Relaxed crystal structures

Sc30Ti6N36Cl (P1), no spin, relaxed in r2SCAN:
{"group": "P1", "cell": {"a": 9.556, "b": 9.559, "c": 11.009, "alpha": 90.23, "beta": 106.44, "gamma": 120.2}, "sites": [["Cl", "1a", 0.0827, 0.2136, 0.4412], ["Sc", "1a", 0.9896, 0.9735, 0.5134], ["Sc", "1a", 0.987, 0.3598, 0.5079], ["Sc", "1a", 0.3703, 0.3455, 0.5145], ["Sc", "1a", 0.9865, 0.1616, 0.224], ["Sc", "1a", -0.0001, 0.6699, 0.5004], ["Sc", "1a", 0.3351, -0.0017, 0.4989], ["Sc", "1a", 0.3341, 0.6696, 0.4978], ["Sc", "1a", 0.6627, -0.0029, 0.4975], ["Sc", "1a", 0.667, 0.3339, 0.5009], ["Sc", "1a", 0.665, 0.6657, 0.5], ["Sc", "1a", 0.0005, -0.002, -0.0041], ["Sc", "1a", -0.0011, 0.3355, -0.0048], ["Sc", "1a", 0.0003, 0.6672, 0.0016], ["Sc", "1a", 0.3347, 0.0006, -0.0004], ["Sc", "1a", 0.3353, 0.3319, 0.003], ["Sc", "1a", 0.3327, 0.6653, -0.0008], ["Sc", "1a", 0.6614, -0.0043, -0.0057], ["Sc", "1a", 0.6677, 0.3337, 0.0002], ["Sc", "1a", 0.6662, 0.6667, 0.0003], ["Sc", "1a", -0.0005, 0.8318, 0.2484], ["Sc", "1a", 0.3319, 0.833, 0.2471], ["Sc", "1a", 0.3331, 0.5014, 0.2471], ["Sc", "1a", 0.6655, 0.5001, 0.2482], ["Sc", "1a", 0.6612, 0.1654, 0.246], ["Sc", "1a", 0.0017, 0.1674, 0.7532], ["Sc", "1a", 0.0001, 0.8293, 0.7541], ["Sc", "1a", 0.3343, 0.8335, 0.7497], ["Sc", "1a", 0.3373, 0.5008, 0.7543], ["Sc", "1a", 0.6736, 0.503, 0.7553], ["Sc", "1a", 0.6665, 0.1653, 0.7499], ["Ti", "1a", 0.0105, 0.5073, 0.2503], ["Ti", "1a", 0.3292, 0.1566, 0.2534], ["Ti", "1a", 0.6619, 0.8388, 0.2511], ["Ti", "1a", 0.002, 0.5054, 0.7568], ["Ti", "1a", 0.3326, 0.1701, 0.7559], ["Ti", "1a", 0.6677, 0.8337, 0.7498], ["N", "1a", 0.1916, 0.0699, 0.3596], ["N", "1a", 0.1654, 0.4571, 0.3535], ["N", "1a", 0.7796, 0.047, 0.353], ["N", "1a", 0.196, 0.249, 0.6674], ["N", "1a", 0.1616, 0.7456, 0.3709], ["N", "1a", 0.503, 0.7503, 0.3712], ["N", "1a", 0.4965, 0.0858, 0.3709], ["N", "1a", 0.4992, 0.4125, 0.3748], ["N", "1a", 0.8337, 0.4218, 0.3726], ["N", "1a", 0.8299, 0.7505, 0.3746], ["N", "1a", 0.1723, 0.082, 0.8768], ["N", "1a", 0.1608, 0.4212, 0.873], ["N", "1a", 0.1606, 0.7406, 0.8711], ["N", "1a", 0.505, 0.7521, 0.8716], ["N", "1a", 0.4994, 0.0835, 0.8747], ["N", "1a", 0.5019, 0.4125, 0.8769], ["N", "1a", 0.8406, 0.4208, 0.872], ["N", "1a", 0.8296, 0.7524, 0.8725], ["N", "1a", 0.8285, 0.0752, 0.871], ["N", "1a", 0.8274, 0.9116, 0.6291], ["N", "1a", 0.8385, 0.5815, 0.6297], ["N", "1a", 0.8364, 0.2572, 0.6276], ["N", "1a", 0.5028, 0.2484, 0.6301], ["N", "1a", 0.5049, 0.9136, 0.6281], ["N", "1a", 0.506, 0.5892, 0.6281], ["N", "1a", 0.163, 0.5851, 0.6291], ["N", "1a", 0.1694, 0.9182, 0.6288], ["N", "1a", 0.8266, 0.9137, 0.1239], ["N", "1a", 0.8351, 0.5841, 0.1251], ["N", "1a", 0.8354, 0.2558, 0.1231], ["N", "1a", 0.4978, 0.2487, 0.1252], ["N", "1a", 0.4986, 0.9109, 0.1235], ["N", "1a", 0.4995, 0.5844, 0.1248], ["N", "1a", 0.1611, 0.5839, 0.124], ["N", "1a", 0.1682, 0.2469, 0.1241], ["N", "1a", 0.1717, 0.9216, 0.1255]]}

Sc30Ti6N37 (P1), no spin, relaxed in r2SCAN:
{"group": "P1", "cell": {"a": 9.491, "b": 9.49, "c": 10.954, "alpha": 90.1, "beta": 106.65, "gamma": 120.05}, "sites": [["N", "1a", 0.0833, 0.21, 0.439], ["Sc", "1a", 0.9975, 0.9966, 0.4977], ["Sc", "1a", 0.9967, 0.3373, 0.4956], ["Sc", "1a", 0.3357, 0.3316, 0.4978], ["Sc", "1a", 0.9992, 0.1656, 0.2463], ["Sc", "1a", -0.0012, 0.6657, 0.4949], ["Sc", "1a", 0.3334, -0.0024, 0.4942], ["Sc", "1a", 0.3324, 0.6674, 0.4936], ["Sc", "1a", 0.662, -0.0044, 0.4938], ["Sc", "1a", 0.6657, 0.3318, 0.4951], ["Sc", "1a", 0.6643, 0.6646, 0.4943], ["Sc", "1a", -0.0004, -0.0021, -0.0046], ["Sc", "1a", -0.0012, 0.3324, -0.0047], ["Sc", "1a", -0.0014, 0.6642, -0.0051], ["Sc", "1a", 0.3332, -0.0005, -0.0055], ["Sc", "1a", 0.3339, 0.3303, -0.0023], ["Sc", "1a", 0.3324, 0.6648, -0.0049], ["Sc", "1a", 0.6655, -0.0026, -0.0052], ["Sc", "1a", 0.6663, 0.3318, -0.0048], ["Sc", "1a", 0.6655, 0.6652, -0.0043], ["Sc", "1a", -0.0015, 0.8287, 0.2431], ["Sc", "1a", 0.3312, 0.8312, 0.2428], ["Sc", "1a", 0.3336, 0.5005, 0.2428], ["Sc", "1a", 0.6653, 0.4981, 0.2435], ["Sc", "1a", 0.6613, 0.1641, 0.2426], ["Sc", "1a", -0.0003, 0.165, 0.7487], ["Sc", "1a", -0.0015, 0.8307, 0.7454], ["Sc", "1a", 0.3328, 0.8326, 0.7453], ["Sc", "1a", 0.335, 0.4997, 0.7487], ["Sc", "1a", 0.6668, 0.4988, 0.7458], ["Sc", "1a", 0.665, 0.1646, 0.7456], ["Ti", "1a", 0.0055, 0.4991, 0.2473], ["Ti", "1a", 0.3283, 0.1601, 0.249], ["Ti", "1a", 0.6675, 0.838, 0.2482], ["Ti", "1a", 0.001, 0.499, 0.7473], ["Ti", "1a", 0.3298, 0.1688, 0.746], ["Ti", "1a", 0.6656, 0.8313, 0.7446], ["N", "1a", 0.1868, 0.0697, 0.354], ["N", "1a", 0.1664, 0.4492, 0.3521], ["N", "1a", 0.7863, 0.0491, 0.3521], ["N", "1a", 0.19, 0.249, 0.6584], ["N", "1a", 0.1608, 0.7434, 0.3675], ["N", "1a", 0.5024, 0.7486, 0.3671], ["N", "1a", 0.4962, 0.0848, 0.3671], ["N", "1a", 0.495, 0.4083, 0.3667], ["N", "1a", 0.8353, 0.4182, 0.3657], ["N", "1a", 0.8268, 0.7499, 0.3666], ["N", "1a", 0.1694, 0.0802, 0.8711], ["N", "1a", 0.1587, 0.4194, 0.868], ["N", "1a", 0.159, 0.7388, 0.8646], ["N", "1a", 0.5054, 0.7518, 0.8673], ["N", "1a", 0.4989, 0.0821, 0.8704], ["N", "1a", 0.5002, 0.4108, 0.8705], ["N", "1a", 0.8386, 0.4179, 0.8663], ["N", "1a", 0.8274, 0.751, 0.8662], ["N", "1a", 0.8279, 0.074, 0.8687], ["N", "1a", 0.8253, 0.912, 0.6243], ["N", "1a", 0.8359, 0.5792, 0.6221], ["N", "1a", 0.8367, 0.2554, 0.6236], ["N", "1a", 0.4959, 0.2453, 0.6245], ["N", "1a", 0.5046, 0.9126, 0.6246], ["N", "1a", 0.5041, 0.5902, 0.6238], ["N", "1a", 0.1613, 0.5804, 0.6241], ["N", "1a", 0.1704, 0.9208, 0.6234], ["N", "1a", 0.8262, 0.9113, 0.1231], ["N", "1a", 0.8341, 0.5811, 0.1193], ["N", "1a", 0.8374, 0.2566, 0.1227], ["N", "1a", 0.4964, 0.2469, 0.1192], ["N", "1a", 0.498, 0.9102, 0.1191], ["N", "1a", 0.4987, 0.5829, 0.1187], ["N", "1a", 0.1609, 0.5816, 0.1189], ["N", "1a", 0.1707, 0.2455, 0.1224], ["N", "1a", 0.1688, 0.918, 0.1194]]}

Sc30Ti6N36H (P1), no spin, relaxed in r2SCAN:
{"group": "P1", "cell": {"a": 9.44, "b": 9.438, "c": 10.899, "alpha": 90.03, "beta": 106.76, "gamma": 120}, "sites": [["H", "1a", 0.0834, 0.209, 0.4389], ["Sc", "1a", 0.0014, 0.0028, 0.4994], ["Sc", "1a", 0.0009, 0.3327, 0.4995], ["Sc", "1a", 0.3302, 0.3311, 0.4995], ["Sc", "1a", 0.0012, 0.1672, 0.253], ["Sc", "1a", 0, 0.6663, 0.5], ["Sc", "1a", 0.3339, -0.0001, 0.5], ["Sc", "1a", 0.3336, 0.6674, 0.5001], ["Sc", "1a", 0.6658, -0.0011, 0.5001], ["Sc", "1a", 0.6667, 0.3333, 0.5], ["Sc", "1a", 0.6663, 0.667, 0.5], ["Sc", "1a", 0.0003, -0.0001, 0.0008], ["Sc", "1a", 0.0001, 0.3338, 0.0005], ["Sc", "1a", -0.0003, 0.6658, -0.0002], ["Sc", "1a", 0.3336, 0.0007, -0.0002], ["Sc", "1a", 0.3335, 0.3324, 0.001], ["Sc", "1a", 0.3332, 0.6664, 0.0001], ["Sc", "1a", 0.6672, -0.0003, 0.0009], ["Sc", "1a", 0.667, 0.3333, 0], ["Sc", "1a", 0.6666, 0.6672, 0.0005], ["Sc", "1a", -0.0003, 0.832, 0.2495], ["Sc", "1a", 0.3329, 0.833, 0.2493], ["Sc", "1a", 0.334, 0.5008, 0.2494], ["Sc", "1a", 0.6667, 0.4999, 0.25], ["Sc", "1a", 0.6652, 0.1664, 0.2495], ["Sc", "1a", 0.0004, 0.1665, 0.7514], ["Sc", "1a", -0.0001, 0.8332, 0.7498], ["Sc", "1a", 0.3332, 0.8336, 0.7503], ["Sc", "1a", 0.3343, 0.5003, 0.7514], ["Sc", "1a", 0.6665, 0.4999, 0.7499], ["Sc", "1a", 0.6666, 0.167, 0.7505], ["Ti", "1a", 0.0035, 0.5001, 0.252], ["Ti", "1a", 0.3313, 0.1641, 0.252], ["Ti", "1a", 0.6677, 0.8368, 0.2523], ["Ti", "1a", 0.0004, 0.4995, 0.7496], ["Ti", "1a", 0.3311, 0.1683, 0.7492], ["Ti", "1a", 0.6674, 0.8334, 0.7507], ["N", "1a", 0.1786, 0.0796, 0.367], ["N", "1a", 0.1649, 0.4329, 0.3667], ["N", "1a", 0.8114, 0.065, 0.3666], ["N", "1a", 0.1794, 0.2488, 0.6422], ["N", "1a", 0.1622, 0.743, 0.3719], ["N", "1a", 0.5049, 0.7525, 0.3719], ["N", "1a", 0.4954, 0.0858, 0.372], ["N", "1a", 0.4952, 0.4095, 0.3728], ["N", "1a", 0.8387, 0.4188, 0.3724], ["N", "1a", 0.8295, 0.7531, 0.3728], ["N", "1a", 0.1717, 0.0852, 0.8736], ["N", "1a", 0.1618, 0.4196, 0.873], ["N", "1a", 0.1618, 0.7425, 0.8716], ["N", "1a", 0.5059, 0.7533, 0.8722], ["N", "1a", 0.4967, 0.0853, 0.873], ["N", "1a", 0.4971, 0.4106, 0.8739], ["N", "1a", 0.8384, 0.4191, 0.8721], ["N", "1a", 0.8285, 0.7527, 0.8718], ["N", "1a", 0.8283, 0.0756, 0.8725], ["N", "1a", 0.8281, 0.9141, 0.6283], ["N", "1a", 0.8375, 0.5807, 0.6277], ["N", "1a", 0.8387, 0.2579, 0.628], ["N", "1a", 0.4947, 0.2475, 0.628], ["N", "1a", 0.505, 0.9141, 0.629], ["N", "1a", 0.5044, 0.5901, 0.628], ["N", "1a", 0.1607, 0.5799, 0.6281], ["N", "1a", 0.1707, 0.9238, 0.6277], ["N", "1a", 0.8287, 0.9147, 0.1283], ["N", "1a", 0.8366, 0.581, 0.1271], ["N", "1a", 0.8383, 0.2568, 0.1284], ["N", "1a", 0.4957, 0.2479, 0.1275], ["N", "1a", 0.5031, 0.9135, 0.127], ["N", "1a", 0.5038, 0.589, 0.1273], ["N", "1a", 0.1617, 0.5813, 0.1269], ["N", "1a", 0.1706, 0.247, 0.1284], ["N", "1a", 0.1709, 0.9228, 0.127]]}

Sc5TiN6 (P-1), no spin, relaxed in r2SCAN:
{"group": "P-1", "cell": {"a": 9.429, "b": 9.429, "c": 10.885, "alpha": 89.94, "beta": 73.22, "gamma": 60.01}, "sites": [["Sc", "1a", 0, 0, 0], ["Sc", "1b", 0, 0, 0.5], ["Sc", "2i", 0.0004, 0.3328, 0.0002], ["Sc", "2i", 0.0005, 0.6663, 0.5006], ["Sc", "2i", 0.0013, 0.1666, 0.7491], ["Sc", "2i", 0.0013, 0.5002, 0.7482], ["Sc", "2i", 0.3329, 0.0009, 0.9997], ["Sc", "2i", 0.3334, 0.3332, 0.9997], ["Sc", "2i", 0.3334, 0.4993, 0.2508], ["Sc", "2i", 0.3329, 0.5004, 0.7484], ["Sc", "2i", 0.3329, 0.6664, 0.5005], ["Sc", "2i", 0.3331, 0.6667, 1], ["Sc", "2i", 0.3339, 0.1657, 0.2515], ["Sc", "2i", 0.334, 0.8333, 0.2508], ["Sc", "2i", 0.3337, 0.8345, 0.7488], ["Sc", "2i", 0.3351, 0.9999, 0.4999], ["Ti", "2i", 0.002, 0.1635, 0.2487], ["Ti", "2i", 0.3316, 0.17, 0.7502], ["Ti", "2i", 0.3335, 0.3329, 0.501], ["N", "2i", 0.1603, 0.9258, 0.1295], ["N", "2i", 0.1606, 0.2475, 0.1298], ["N", "2i", 0.1611, 0.7531, 0.8711], ["N", "2i", 0.1623, 0.0855, 0.3719], ["N", "2i", 0.1622, 0.9145, 0.6284], ["N", "2i", 0.1656, 0.5834, 0.1249], ["N", "2i", 0.1667, 0.7497, 0.3753], ["N", "2i", 0.1683, 0.581, 0.6236], ["N", "2i", 0.1715, 0.0867, 0.8714], ["N", "2i", 0.1724, 0.4082, 0.8699], ["N", "2i", 0.1716, 0.4136, 0.3795], ["N", "2i", 0.1762, 0.2498, 0.6245], ["N", "2i", 0.4911, 0.2499, 0.6244], ["N", "2i", 0.4939, 0.0866, 0.8708], ["N", "2i", 0.495, 0.4136, 0.3796], ["N", "2i", 0.4991, 0.0838, 0.377], ["N", "2i", 0.4993, 0.417, 0.8749], ["N", "2i", 0.499, 0.7514, 0.8757]]}

Sc30Ti6N36F (P1), no spin, relaxed in r2SCAN:
{"group": "P1", "cell": {"a": 9.482, "b": 9.481, "c": 10.933, "alpha": 89.93, "beta": 106.8, "gamma": 119.99}, "sites": [["F", "1a", 0.0841, 0.2085, 0.4397], ["Sc", "1a", 0.9962, 0.9917, 0.503], ["Sc", "1a", 0.9972, 0.3381, 0.5032], ["Sc", "1a", 0.3432, 0.3386, 0.5023], ["Sc", "1a", 0.998, 0.1664, 0.2436], ["Sc", "1a", -0.0006, 0.6655, 0.5006], ["Sc", "1a", 0.3325, -0.0013, 0.4969], ["Sc", "1a", 0.3333, 0.6683, 0.497], ["Sc", "1a", 0.6634, -0.0023, 0.4972], ["Sc", "1a", 0.6672, 0.3344, 0.5], ["Sc", "1a", 0.6665, 0.6665, 0.5002], ["Sc", "1a", -0.0011, -0.0002, -0.0014], ["Sc", "1a", 0.0018, 0.6665, 0.0001], ["Sc", "1a", 0.3348, 0.3333, 0.0025], ["Sc", "1a", 0.3309, 0.6667, -0.0005], ["Sc", "1a", 0.6665, 0.0004, -0.0013], ["Sc", "1a", 0.6665, 0.3328, 0.0013], ["Sc", "1a", 0.6672, 0.667, 0.0005], ["Sc", "1a", 0.003, 0.8335, 0.2492], ["Sc", "1a", 0.3326, 0.5032, 0.2488], ["Sc", "1a", 0.6631, 0.1644, 0.2486], ["Sc", "1a", 0.0028, 0.5027, 0.2487], ["Sc", "1a", 0.3338, 0.1645, 0.2485], ["Sc", "1a", 0.6632, 0.8335, 0.2492], ["Sc", "1a", 0.0009, 0.1675, 0.7534], ["Sc", "1a", 0, 0.8313, 0.7523], ["Sc", "1a", 0.3325, 0.8323, 0.751], ["Sc", "1a", 0.3328, 0.4989, 0.7532], ["Sc", "1a", 0.6692, 0.501, 0.7524], ["Sc", "1a", 0.668, 0.1665, 0.7514], ["Sc", "1a", 0.3338, 0.1675, 0.7532], ["Ti", "1a", 0.0011, 0.3357, -0.002], ["Ti", "1a", 0.3319, -0.0011, 0.0006], ["Ti", "1a", 0.334, 0.8358, 0.2486], ["Ti", "1a", 0.6693, 0.5039, 0.2507], ["Ti", "1a", -0.0023, 0.4979, 0.7507], ["Ti", "1a", 0.663, 0.8304, 0.7482], ["N", "1a", 0.178, 0.0672, 0.3653], ["N", "1a", 0.1784, 0.4451, 0.367], ["N", "1a", 0.7991, 0.0668, 0.3658], ["N", "1a", 0.1775, 0.2556, 0.6536], ["N", "1a", 0.1732, 0.7536, 0.3697], ["N", "1a", 0.4943, 0.7535, 0.3702], ["N", "1a", 0.4933, 0.0739, 0.3689], ["N", "1a", 0.506, 0.4201, 0.3727], ["N", "1a", 0.8279, 0.4194, 0.3716], ["N", "1a", 0.8274, 0.7411, 0.3717], ["N", "1a", 0.1726, 0.0778, 0.883], ["N", "1a", 0.1567, 0.4181, 0.8787], ["N", "1a", 0.1666, 0.7496, 0.876], ["N", "1a", 0.5053, 0.7535, 0.8718], ["N", "1a", 0.4955, 0.0797, 0.8801], ["N", "1a", 0.5041, 0.4183, 0.8786], ["N", "1a", 0.8429, 0.417, 0.8754], ["N", "1a", 0.8291, 0.7521, 0.8719], ["N", "1a", 0.8334, 0.0846, 0.8762], ["N", "1a", 0.8281, 0.9127, 0.6285], ["N", "1a", 0.8381, 0.5803, 0.6292], ["N", "1a", 0.8394, 0.2604, 0.6304], ["N", "1a", 0.5017, 0.2517, 0.6249], ["N", "1a", 0.5076, 0.9141, 0.6324], ["N", "1a", 0.5069, 0.5918, 0.6295], ["N", "1a", 0.1584, 0.5794, 0.6295], ["N", "1a", 0.1637, 0.9141, 0.6242], ["N", "1a", 0.8338, 0.9185, 0.1237], ["N", "1a", 0.8271, 0.5803, 0.1281], ["N", "1a", 0.8389, 0.2523, 0.1197], ["N", "1a", 0.4987, 0.2487, 0.123], ["N", "1a", 0.4867, 0.9149, 0.1221], ["N", "1a", 0.5053, 0.58, 0.1279], ["N", "1a", 0.1655, 0.5842, 0.1205], ["N", "1a", 0.1599, 0.2524, 0.1194], ["N", "1a", 0.1762, 0.9148, 0.122]]}

Sc5TiN6 (C2/m), relaxed in revTPSS:
{"group": "C2/m", "cell": {"a": 5.445, "b": 9.427, "c": 5.443, "beta": 109.48}, "sites": [["Sc", "2a", 0, 0, 0], ["Sc", "4g", 0, 0.3336, 0], ["Sc", "4h", 0, 0.1666, 0.5], ["Ti", "2d", 0, 0.5, 0.5], ["N", "4i", 0.2575, 0, 0.744], ["N", "8j", 0.2433, 0.3381, 0.7441]]}
